Relaxed structures from a DFT study of a stack of HfO2/SiO2 on Si(001) (model 2)

They can include metastable forms and reference structures, such as a clean host or a free molecule. Learned potentials proposed many of the starting structures, and made any amorphous part.

A periodic cell (H4Hf33O130Si122), relaxed in r2SCAN:
289
Lattice="10.8885 0 0 0 10.8885 0 -0.2638 -0.329 39.0348" pbc="T T T"
O 7.948 7.985 0.184
O 2.74 8.065 0.241
O 2.66 2.573 0.339
Si 9.019 9.175 0.545
Si 7.349 1.627 0.624
Si 1.649 6.89 0.578
Si 1.569 1.422 0.724
Si 8.968 3.438 0.707
Si 6.835 6.879 0.666
Si 3.842 9.188 0.725
Si 3.741 3.711 0.783
Si 10.774 8.02 1.72
Si 5.458 2.522 1.841
Si 10.765 2.531 1.946
Si 8.023 5.236 1.897
Si 2.667 10.725 2.025
Si 8.088 10.758 2.029
Si 2.614 5.311 2.054
Si 5.364 8.032 2.068
Si 9.458 6.637 3.188
Si 1.214 9.336 3.249
Si 4.087 1.204 3.3
Si 1.202 3.941 3.33
Si 6.689 3.916 3.311
Si 9.513 1.148 3.378
Si 4.017 6.629 3.391
Si 6.694 9.434 3.387
Si 2.657 2.574 4.623
Si 8.109 8.002 4.617
Si 8.091 2.553 4.652
Si 5.359 5.251 4.718
Si 10.757 5.313 4.669
Si 2.598 8.008 4.651
Si 10.837 10.675 4.715
Si 5.343 10.754 4.752
Si 1.321 1.192 6.01
Si 9.422 3.926 6.03
Si 1.259 6.647 6.027
Si 6.743 6.644 6.01
Si 9.442 9.338 6.048
Si 3.956 9.361 6.043
Si 6.737 1.223 6.056
Si 3.982 3.911 6.059
Si 5.374 2.572 7.415
Si 10.822 2.554 7.354
Si 2.62 5.293 7.395
Si 8.073 5.287 7.395
Si 5.349 7.99 7.368
Si 10.805 7.989 7.409
Si 2.631 10.728 7.415
Si 8.079 10.723 7.395
Si 4.014 1.193 8.747
Si 9.454 1.207 8.735
Si 1.268 3.919 8.743
Si 6.71 9.344 8.738
Si 6.726 3.946 8.784
Si 3.989 6.649 8.766
Si 9.436 6.633 8.759
Si 1.264 9.36 8.772
Si 2.658 2.57 10.08
Si 8.134 2.595 10.12
Si 5.35 5.297 10.139
Si 10.78 5.263 10.11
Si 2.636 8.017 10.147
Si 8.073 7.991 10.112
Si 5.36 10.706 10.093
Si 10.756 10.699 10.108
Si 1.264 1.194 11.369
Si 6.76 1.182 11.39
Si 4.01 3.907 11.484
Si 1.226 6.631 11.46
Si 6.728 6.649 11.504
Si 9.396 9.345 11.512
Si 4.018 9.385 11.51
Si 9.47 3.951 11.562
Si 2.585 -0.105 12.769
Si 0.018 2.529 12.813
Si 5.439 2.506 12.765
Si 2.6 5.281 12.793
Si 8.033 10.751 12.843
Si 8.047 5.303 12.933
Si 5.419 8.046 12.877
Si 10.739 7.953 12.867
Si 9.489 1.193 14.122
Si 3.966 1.264 14.102
Si 4.001 6.636 14.101
Si 1.258 9.371 14.103
Si 6.72 3.822 14.247
Si 1.366 3.862 14.238
Si 6.663 9.495 14.331
Si 9.343 6.701 14.371
Si 4.954 4.909 15.329
Si 3.383 3.13 15.439
Si 10.535 4.938 15.394
Si 2.805 8.18 15.377
Si 10.649 10.55 15.449
Si 8.371 2.667 15.549
Si 4.872 10.555 15.556
Si 8.278 8.476 15.707
O 9.418 3.866 15.918
O 3.869 9.305 15.917
O 9.528 9.484 16.03
H 0.412 0.3 16.625
O 0.443 5.341 16.737
H 5.257 5.259 16.747
O 2.084 7.474 16.654
O 8.041 1.895 16.949
O 5.046 0.413 17.006
O 3.786 2.724 17.01
O 7.557 8.33 17.192
Si 1.185 6.486 17.541
Si 4.641 1.698 17.926
O 0.015 7.365 18.222
Si 7.599 1.467 18.452
O 7.554 10.718 18.52
O 6.078 2.081 18.616
O 2.133 5.649 18.562
Si 7.576 9.106 18.625
O 3.882 7.465 19.111
O 3.584 1.505 19.17
O 8.9 8.627 19.435
O 4.193 9.987 19.44
O 6.334 8.527 19.527
O 8.644 2.039 19.558
Si 10.344 7.911 19.623
Si 3.07 6.207 19.738
Si 4.763 8.559 19.911
Si 3.637 0.349 20.269
O 4.181 5.187 20.275
O 0.579 8.786 20.319
O 10.466 3.818 20.586
O 9.96 6.606 20.578
Si 9.645 2.41 20.817
O 6.789 5.807 20.794
O 2.021 6.584 20.946
O 2.224 -0.109 20.972
O 10.729 1.163 21.006
Si 5.42 5.128 21.313
O 4.572 0.713 21.522
O 4.268 8.386 21.466
O 5.568 3.576 21.698
Hf 8.265 6.717 21.724
O 6.981 10.485 21.727
Hf 0.253 5.258 21.84
Hf 1.951 8.529 21.757
Si 1.01 0.561 21.939
O 8.775 2.462 22.196
O 9.12 8.656 22.238
Si 5.699 0.243 22.536
O 6.837 7.981 22.666
Si 7.722 9.382 22.673
O 0.669 10.038 22.716
O 9.205 5.457 22.838
O 5.084 5.779 22.822
O 1.661 1.605 22.94
O 0.572 7.384 23.003
O 0.007 3.732 23.082
O 2.049 5.044 23.149
O 6.105 1.512 23.474
Hf 5.413 3.532 23.637
Hf 4.93 7.735 23.645
O 2.927 8.22 23.563
O 5.41 10.009 23.708
Hf 9.126 3.345 23.936
Hf 1.634 3.213 24.141
Hf 10.367 8.891 24.064
O 8.175 10.096 24.056
O 3.691 2.788 24.324
O 7.207 4.004 24.288
Hf 1.96 6.584 24.495
O 8.949 7.751 25.008
Hf 6.706 0.381 25.236
O -0.113 2.429 25.224
O 3.824 6.545 25.191
O 8.278 1.871 25.279
O 6.155 7.509 25.306
O 0.65 5.242 25.367
O 0.096 10.279 25.441
O 0.659 7.85 25.648
O 5.22 4.343 25.874
O 9.105 4.494 25.934
Hf 9.97 6.354 26.14
O 5.844 1.929 26.162
O 2.065 3.363 26.159
Hf 9.818 0.846 26.295
Hf 3.922 2.684 26.434
Hf 7.181 3.591 26.407
Hf 7.484 8.551 26.494
O 5.732 10.014 26.456
O 8.23 10.475 26.545
Hf 5.169 6.26 26.763
Hf 0.238 3.723 27.038
O 3.313 0.887 27.198
Hf 1.229 9.461 27.177
O 3.104 8.722 27.291
O 6.856 5.227 27.537
O 8.95 7.539 27.512
O 9.733 2.341 27.691
O 0.056 0.062 27.901
O -0.15 5.57 27.882
O 6.231 7.753 27.875
Hf 4.521 10.068 28.147
O 3.819 6.107 28.243
O 7.25 2.788 28.311
O 3.86 3.38 28.342
O 1.121 2.698 28.528
O 0.754 8.064 28.513
O 6.466 10.066 29.104
Hf 2.834 1.72 29.155
Hf 2.73 7.613 29.245
O 2.361 10.223 29.184
Hf 9.927 7.126 29.312
O 4.642 0.827 29.376
Hf 10.483 1.381 29.453
Hf 7.17 4.482 29.53
O 8.609 0.719 29.618
Hf 6.614 1.258 29.565
O 8.881 5.433 29.75
O 4.419 8.568 29.673
Hf 6.37 8.076 29.931
Hf 4.106 4.66 30.004
O 5.902 5.984 29.999
O 8.512 8.377 30.11
O 5.669 3.159 30.269
O 1.427 1.238 30.52
O 2.691 5.955 30.507
O 2.904 3.167 30.823
O 10.489 10.415 30.793
O 10.464 2.844 31.045
O -0.164 6.444 31.017
O 1.863 8.206 31.053
Hf 1.623 10.176 31.181
Hf 8.511 10.28 31.237
O 7.849 3.804 31.38
O 7.029 1.092 31.502
Hf 9.696 4.717 31.578
O 6.746 9.204 31.683
Hf 1.362 2.702 32.029
O 3.374 10.408 32.046
O 4.932 4.69 32.145
Hf 1.56 6.521 32.245
Hf 6.156 2.846 32.325
O 0.807 4.577 32.483
O 5.415 7.38 32.55
O 1.109 0.709 32.915
O 4.733 1.58 32.926
Si 4.755 5.981 33.14
Si 6.176 8.708 33.127
O 8.852 10.326 33.211
Si 4.188 0.117 33.295
O 9.007 5.394 33.284
O 3.196 6.254 33.351
O 0.592 7.612 33.581
O 5.263 9.875 33.769
O 6.603 3.33 34.178
O 7.403 8.409 34.152
Si 1.655 0.902 34.426
O 1.583 2.602 34.376
O 5.624 5.764 34.475
O 3.141 0.325 34.56
Si 8.548 9.521 34.583
Si 9.251 5.154 34.851
O 10.192 3.816 34.996
Si 0.049 7.65 35.086
Si 6.416 4.55 35.197
O 9.915 8.903 35.217
Si 0.804 3.564 35.519
O 10.058 6.364 35.521
O 0.74 0.389 35.641
O 1.641 4.9 35.744
O 7.888 4.999 35.695
O 7.896 10.386 35.809
O 1.347 7.55 36.095
O 5.498 4.255 36.493
Si 1.94 6.169 36.729
O 0.734 2.663 36.86
O 3.558 6.181 36.914
Si 0.222 1.126 36.999
O 9.51 1.085 37.091
Si 8.341 -0.026 37.285
Si 4.689 5.183 37.535
O 7.11 0.67 38.106
O 1.157 5.878 38.137
O 8.986 9.642 38.163
O 0.845 0.45 38.32
H 9.081 3.499 38.358
O 5.758 6.057 38.377
O 3.929 4.113 38.455
H 4.209 9.454 38.553

A periodic cell (H4Hf33O130Si122), relaxed in HSE06:
289
Lattice="10.8885 0 0 0 10.8885 0 -0.2638 -0.329 39.0348" pbc="T T T"
O 7.955 7.975 0.215
O 2.733 8.067 0.287
O 2.672 2.573 0.375
Si 1.647 6.892 0.618
Si 9.021 9.167 0.572
Si 1.58 1.421 0.743
Si 7.359 1.622 0.659
Si 8.97 3.43 0.747
Si 6.838 6.875 0.686
Si 3.751 3.708 0.815
Si 3.841 9.184 0.755
Si 10.772 8.018 1.752
Si 5.466 2.516 1.868
Si 8.024 5.233 1.922
Si 10.774 2.523 1.969
Si 2.67 10.723 2.05
Si 2.618 5.307 2.081
Si 5.367 8.026 2.089
Si 8.093 10.75 2.055
Si 9.46 6.631 3.21
Si 4.093 1.198 3.32
Si 6.694 3.911 3.333
Si 1.216 9.334 3.271
Si 9.521 1.139 3.397
Si 1.206 3.934 3.351
Si 4.023 6.623 3.412
Si 6.697 9.427 3.407
Si 2.663 2.568 4.638
Si 8.111 7.995 4.633
Si 8.098 2.546 4.663
Si 5.363 5.244 4.735
Si 10.759 5.305 4.684
Si 2.602 8.003 4.665
Si 10.841 10.669 4.734
Si 5.346 10.747 4.768
Si 1.327 1.185 6.021
Si 9.427 3.919 6.041
Si 1.264 6.641 6.035
Si 6.747 6.637 6.021
Si 6.742 1.216 6.064
Si 3.986 3.904 6.071
Si 9.446 9.33 6.06
Si 3.959 9.354 6.054
Si 10.828 2.547 7.359
Si 5.38 2.563 7.42
Si 2.623 5.286 7.4
Si 8.077 5.279 7.401
Si 5.353 7.982 7.373
Si 10.809 7.981 7.415
Si 2.635 10.721 7.422
Si 8.083 10.715 7.4
Si 4.02 1.185 8.749
Si 9.459 1.2 8.734
Si 1.273 3.911 8.744
Si 6.714 9.335 8.738
Si 6.731 3.937 8.785
Si 3.993 6.641 8.766
Si 9.441 6.624 8.761
Si 1.268 9.352 8.774
Si 2.664 2.562 10.077
Si 8.141 2.587 10.116
Si 5.353 5.288 10.134
Si 10.784 5.253 10.106
Si 2.64 8.008 10.143
Si 8.076 7.983 10.108
Si 5.364 10.696 10.088
Si 10.758 10.69 10.103
Si 1.267 1.186 11.358
Si 6.766 1.172 11.379
Si 4.015 3.898 11.479
Si 1.231 6.621 11.45
Si 6.73 6.638 11.493
Si 9.399 9.338 11.504
Si 4.022 9.374 11.501
Si 9.476 3.941 11.556
Si 0.024 2.519 12.803
Si 5.447 2.495 12.751
Si 2.603 5.27 12.781
Si 10.742 7.943 12.849
Si 8.036 10.743 12.831
Si 2.588 10.772 12.751
Si 8.049 5.293 12.916
Si 5.422 8.034 12.862
Si 9.493 1.184 14.108
Si 3.972 1.25 14.076
Si 4.003 6.623 14.084
Si 1.262 9.359 14.082
Si 6.729 3.81 14.228
Si 1.373 3.851 14.224
Si 9.344 6.691 14.347
Si 6.666 9.481 14.309
Si 4.958 4.89 15.3
Si 3.39 3.112 15.41
Si 10.539 4.932 15.371
Si 2.807 8.169 15.356
Si 10.653 10.536 15.425
Si 8.38 2.662 15.533
Si 4.876 10.54 15.526
Si 8.283 8.463 15.683
O 9.422 3.864 15.891
O 3.872 9.294 15.883
O 9.534 9.466 15.992
H 0.413 0.279 16.606
O 2.083 7.471 16.634
H 5.26 5.241 16.717
O 0.44 5.348 16.711
O 8.056 1.896 16.934
O 5.055 0.397 16.974
O 3.796 2.704 16.978
O 7.568 8.325 17.169
Si 1.187 6.482 17.52
Si 4.649 1.678 17.893
O 0.022 7.358 18.209
Si 7.61 1.457 18.431
O 2.132 5.636 18.534
O 7.578 10.709 18.497
O 6.085 2.059 18.583
Si 7.577 9.099 18.601
O 3.594 1.484 19.136
O 3.903 7.421 19.075
O 8.884 8.594 19.425
O 4.14 9.952 19.393
O 8.646 2.026 19.544
O 6.318 8.543 19.492
Si 10.341 7.899 19.604
Si 3.071 6.184 19.712
Si 4.747 8.543 19.87
Si 3.628 0.325 20.231
O 4.169 5.16 20.263
O 0.564 8.779 20.305
O 10.466 3.796 20.575
O 9.959 6.597 20.559
Si 9.645 2.393 20.805
O 6.773 5.798 20.774
O 2.019 6.573 20.91
O 2.219 -0.113 20.95
O 10.728 1.149 20.996
Si 5.412 5.11 21.294
O 4.242 8.372 21.42
O 4.582 0.672 21.471
O 5.57 3.563 21.683
Hf 8.255 6.712 21.689
Hf 1.953 8.511 21.726
Hf 0.239 5.241 21.825
O 6.984 10.473 21.752
Si 1.01 0.547 21.923
O 8.777 2.44 22.181
O 9.092 8.654 22.263
Si 5.675 0.212 22.525
O 6.813 7.949 22.638
Si 7.681 9.349 22.699
O 0.677 10.022 22.7
O 9.192 5.448 22.793
O 5.075 5.751 22.805
O 1.653 1.589 22.928
O 0.572 7.364 22.98
O -0.01 3.724 23.078
O 2.026 5.026 23.134
O 6.051 1.483 23.471
O 2.917 8.184 23.525
Hf 5.403 3.536 23.62
Hf 4.918 7.724 23.633
O 5.361 9.969 23.671
Hf 9.112 3.325 23.923
Hf 10.382 8.858 24.041
Hf 1.613 3.195 24.13
O 8.071 10.019 24.118
O 3.679 2.819 24.323
O 7.198 3.982 24.276
Hf 1.96 6.563 24.475
O 8.96 7.719 24.98
Hf 6.678 0.395 25.24
O -0.131 2.414 25.212
O 3.818 6.555 25.187
O 8.267 1.858 25.269
O 6.144 7.518 25.286
O 0.653 5.228 25.369
O 0.057 10.246 25.436
O 0.658 7.826 25.616
O 5.221 4.378 25.862
O 9.096 4.484 25.91
O 5.827 1.968 26.142
O 2.043 3.334 26.149
Hf 9.975 6.34 26.131
Hf 9.807 0.834 26.298
Hf 3.925 2.753 26.423
Hf 7.174 3.603 26.399
Hf 7.518 8.563 26.428
O 5.708 10.044 26.451
O 8.212 10.493 26.559
Hf 5.173 6.298 26.767
Hf 0.222 3.707 27.029
O 3.094 8.8 27.234
Hf 1.196 9.422 27.174
O 3.348 0.984 27.273
O 6.843 5.231 27.535
O 8.977 7.562 27.48
O 9.737 2.323 27.689
O 6.292 7.774 27.832
O 0.071 0.061 27.892
O 10.692 5.537 27.872
Hf 4.488 10.133 28.139
O 7.236 2.799 28.307
O 3.873 3.511 28.329
O 3.834 6.212 28.262
O 1.113 2.724 28.539
O 0.748 7.996 28.48
O 6.464 10.126 29.081
Hf 2.9 1.903 29.183
O 2.318 10.03 29.213
Hf 9.923 7.113 29.303
Hf 2.722 7.728 29.286
O 4.61 0.844 29.441
Hf 10.517 1.378 29.457
Hf 7.168 4.493 29.526
Hf 6.608 1.274 29.581
O 4.468 8.617 29.639
O 8.618 0.768 29.663
O 8.871 5.442 29.767
Hf 6.416 8.139 29.864
Hf 4.135 4.795 30.019
O 5.938 6.037 29.993
O 8.552 8.429 30.078
O 5.652 3.205 30.267
O 1.512 1.252 30.498
O 2.72 6.052 30.537
O 2.9 3.284 30.817
O 10.505 10.488 30.818
O 10.498 2.843 31.048
O -0.164 6.428 31.012
O 1.808 8.229 31.106
Hf 1.635 10.197 31.202
Hf 8.526 10.315 31.263
O 7.849 3.795 31.368
O 7.003 1.107 31.518
Hf 9.698 4.708 31.584
O 6.785 9.174 31.68
Hf 1.385 2.728 32.031
O 4.957 4.762 32.143
O 3.376 10.386 32.085
Hf 6.138 2.88 32.322
Hf 1.547 6.528 32.268
O 0.797 4.58 32.493
O 5.352 7.445 32.646
O 1.145 0.757 32.926
O 4.671 1.636 32.873
Si 6.181 8.75 33.138
Si 4.739 6.017 33.181
O 8.855 10.343 33.236
Si 4.195 0.161 33.291
O 9.01 5.36 33.298
O 3.171 6.226 33.38
O 0.576 7.59 33.617
O 5.328 9.977 33.75
O 6.556 3.326 34.188
O 7.396 8.44 34.171
Si 1.683 0.938 34.444
O 1.594 2.63 34.404
O 5.61 5.764 34.505
O 3.171 0.369 34.574
Si 8.547 9.536 34.606
Si 9.242 5.14 34.867
O 10.194 3.816 35.029
Si 0.029 7.639 35.115
Si 6.394 4.541 35.214
O 9.909 8.903 35.232
O 10.023 6.364 35.541
Si 0.803 3.57 35.552
O 0.77 0.405 35.65
O 7.875 4.969 35.698
O 1.628 4.906 35.79
O 7.906 10.394 35.84
O 1.32 7.542 36.13
O 5.485 4.258 36.516
Si 1.927 6.172 36.772
O 0.736 2.661 36.884
Si 0.243 1.121 37.015
O 3.543 6.179 36.959
O 9.534 1.065 37.117
Si 8.354 -0.03 37.316
Si 4.686 5.185 37.564
O 7.131 0.674 38.14
O 1.147 5.888 38.179
O 8.986 9.635 38.195
O 0.871 0.452 38.336
H 9.078 3.485 38.395
O 5.76 6.058 38.4
O 3.948 4.113 38.495
H 4.202 9.445 38.578
